Relaxed surfaces of TaZn2Ag3O6 (C2/m)

Miller indices refer to the conventional cell with roughly a = 5.4 Å, b = 9.3 Å, c = 6.5 Å, beta = 105.9°. A slab's termination, or an adsorbate's site, needn't be the most stable one. Unless it was free, the lattice is the bulk crystal's, which may come from another functional.

A (010) slab (9 Ag, 18 O, 3 Ta and 6 Zn atoms), relaxed in r2SCAN:
36
Lattice="5.3559 0 0 1.7893 6.294 0 0 0 27.2665" pbc="T T F"
O 3.717 1.025 7.553
Ag 3.573 3.147 7.617
O 3.429 5.269 7.553
Zn 0 0 7.66
Ta 2.678 0 8.894
O 1.037 1.11 9.015
O 6.108 5.184 9.015
Ag 0.895 3.147 9.108
O 3.524 1.04 10.441
O 3.621 5.254 10.441
Zn 0 0 10.584
Ag 3.573 3.147 10.577
Zn 2.678 0 12.054
Ag 0.895 3.147 12.107
O 0.841 1.067 12.168
O 6.305 5.227 12.168
Ta 0 0 13.633
O 3.663 1.057 13.633
Ag 3.573 3.147 13.633
O 3.482 5.237 13.633
O 0.841 1.067 15.098
O 6.305 5.227 15.098
Zn 2.678 0 15.212
Ag 0.895 3.147 15.159
Zn 0 0 16.682
Ag 3.573 3.147 16.689
O 3.524 1.04 16.826
O 3.621 5.254 16.826
Ag 0.895 3.147 18.158
O 1.037 1.11 18.252
O 6.108 5.184 18.252
Ta 2.678 0 18.373
Zn 0 0 19.607
Ag 3.573 3.147 19.65
O 3.717 1.025 19.713
O 3.429 5.269 19.713

A (13-1) slab (12 Ag, 24 O, 4 Ta and 8 Zn atoms), relaxed in r2SCAN:
48
Lattice="7.2343 0 0 -3.2735 8.3839 0 0 0 23.9314" pbc="T T F"
O -0.578 1.665 7.3
O 0.712 4.494 7.415
Ag -1.049 5.539 7.722
O 1.949 7.597 7.728
O -2.657 6.831 7.775
Ag 4.96 2.691 8.019
Zn 1.021 2.77 8.074
Ag 3.386 0.078 8.218
Zn 1.859 5.733 8.169
Ta 3.655 8.374 8.17
O 1.55 0.951 8.631
O 3.204 3.553 8.754
O 6.667 0.084 10.066
O 2.127 5.757 10.149
O 0.861 3.135 10.208
Ta 2.654 3.823 10.532
Ag -1.001 3.929 10.61
Zn 1.401 1.022 10.662
Ag 4.907 1.043 10.736
Ag 0.288 6.666 10.731
Zn 3.898 6.68 10.834
O 4.39 4.733 11.102
O 3.156 2.042 11.264
O -1.527 7.509 11.333
O 2.214 4.146 12.598
O 0.804 1.228 12.667
O 3.531 6.922 12.83
Zn 4.023 4.975 13.097
Ag 6.288 2.228 13.195
Ag 0.399 4.988 13.2
Zn 2.56 2.249 13.27
Ag 1.688 7.726 13.321
Ta -1.966 7.832 13.399
O 3.099 0.136 13.723
O -1.439 5.898 13.782
O 4.528 3.187 13.865
O -2.516 8.102 15.178
O 2.411 2.32 15.301
Ag 0.574 3.193 15.713
Ta 4.267 3.281 15.761
Zn -1.172 5.922 15.762
Zn 2.94 0.501 15.857
Ag 6.235 0.58 15.913
O -1.261 4.058 16.204
O 3.344 4.824 16.156
Ag 1.736 6.115 16.21
O -0.025 7.16 16.516
O 4.538 1.605 16.631

A (100) slab (12 Ag, 24 O, 4 Ta and 8 Zn atoms), relaxed in r2SCAN with the first 24 atoms held:
48
Lattice="6.5434 0 0 0 9.2593 0 0 0 23.9449" pbc="T T F"
O 6.369 4.63 10.026
O 6.331 1.466 10.163
O 6.331 7.793 10.163
Ta 5.079 0 10.685
Ag 1.807 1.554 10.685
Zn 5.079 3.087 10.685
Ag 1.807 4.63 10.685
Zn 5.079 6.172 10.685
Ag 1.807 7.706 10.685
O 3.827 1.466 11.206
O 3.827 7.793 11.206
O 3.788 4.63 11.343
O 5.637 0 12.602
O 5.599 3.163 12.739
O 5.599 6.096 12.739
Ag 1.075 0 13.26
Zn 4.347 1.543 13.26
Ag 1.075 3.076 13.26
Ta 4.347 4.63 13.26
Ag 1.075 6.183 13.26
Zn 4.347 7.717 13.26
O 3.094 3.163 13.782
O 3.094 6.096 13.782
O 3.056 0 13.919
O 0.399 0 7.488
O 0.633 3.189 7.543
O 0.633 6.07 7.543
Ag 2.657 3.091 8.039
Ag 2.657 6.168 8.039
Zn 6 1.53 8.089
Zn 6 7.729 8.089
Ag 2.377 0 8.167
Ta 6.111 4.63 8.17
O 4.715 3.165 8.322
O 4.715 6.094 8.322
O 4.385 0 8.863
O 5.04 4.63 15.082
O 4.71 1.465 15.623
O 4.71 7.795 15.623
Ta 3.315 0 15.775
Ag 0.505 4.63 15.778
Ag 0.225 1.538 15.906
Zn 3.426 3.1 15.856
Zn 3.426 6.16 15.856
Ag 0.225 7.721 15.906
O 2.249 1.441 16.402
O 2.249 7.819 16.402
O 2.483 4.63 16.457

A (110) slab (18 Ag, 36 O, 6 Ta and 12 Zn atoms), relaxed in r2SCAN:
72
Lattice="7.8637 0 0 -1.8071 8.817 0 0 0 28.4057" pbc="T T F"
O -0.442 2.26 8.024
Ag 5.736 3.655 8.047
O 2.583 6.663 8.04
Zn 7.252 0.405 8.416
Zn 2.381 4.837 8.422
O 2.313 2.932 8.512
O 5.326 7.324 8.509
Ag 3.899 1.712 9.033
Ag -0.959 6.101 9.007
O 5.426 0.372 9.39
O 0.544 4.741 9.352
Ta 3.596 7.219 9.507
Ta 0.645 2.783 9.583
O 0.646 0.838 9.991
O 3.642 5.245 10.042
Ag 0.397 8.395 10.519
Ag 5.204 4.034 10.68
O 6.901 2.82 10.856
O 2.071 7.229 10.855
Zn 6.684 0.788 11.253
O 1.649 3.181 11.327
Zn 1.883 5.215 11.271
O 4.681 7.593 11.333
Ag 6.355 6.501 11.945
Ag 3.306 2.062 11.969
O 5.003 0.973 12.528
O 0.181 5.375 12.511
Zn 0.028 3.245 12.678
Zn 3.086 7.642 12.653
O -0.183 1.167 13.057
O 2.852 5.568 13.075
Ag 1.537 0.057 13.461
Ag 4.556 4.463 13.513
O 6.179 3.244 13.947
O 1.347 7.649 13.94
Ta 6.046 1.267 14.203
Ta 1.211 5.675 14.203
O 1.074 3.701 14.466
O 4.106 8.107 14.459
Ag 2.691 2.477 14.944
Ag 5.729 6.888 14.892
O 4.411 1.367 15.348
O -0.431 5.783 15.33
Zn 2.393 8.106 15.727
Zn -0.665 3.709 15.753
O 7.089 1.561 15.878
O 2.24 5.976 15.894
Ag 0.922 0.472 16.436
Ag 3.93 4.85 16.461
O 5.604 3.758 17.073
Zn 0.538 6.136 17.134
O 0.772 8.169 17.078
Zn 5.408 1.746 17.153
O 3.384 8.531 17.55
O 0.35 4.121 17.55
Ag 5.081 7.317 17.726
Ag 2.024 2.956 17.887
O 3.582 1.696 18.414
O -1.221 6.105 18.364
Ta 1.776 8.568 18.823
Ta 6.689 4.132 18.898
O 6.666 2.162 19.015
O 1.877 6.61 19.054
Ag 0.329 0.822 19.373
Ag 3.381 5.25 19.399
O 4.959 4.027 19.897
O 0.109 8.419 19.894
Zn 4.84 2.129 19.99
Zn 0.04 6.513 19.984
O 4.67 0.274 20.381
O -0.162 4.688 20.365
Ag 4.549 7.695 20.359
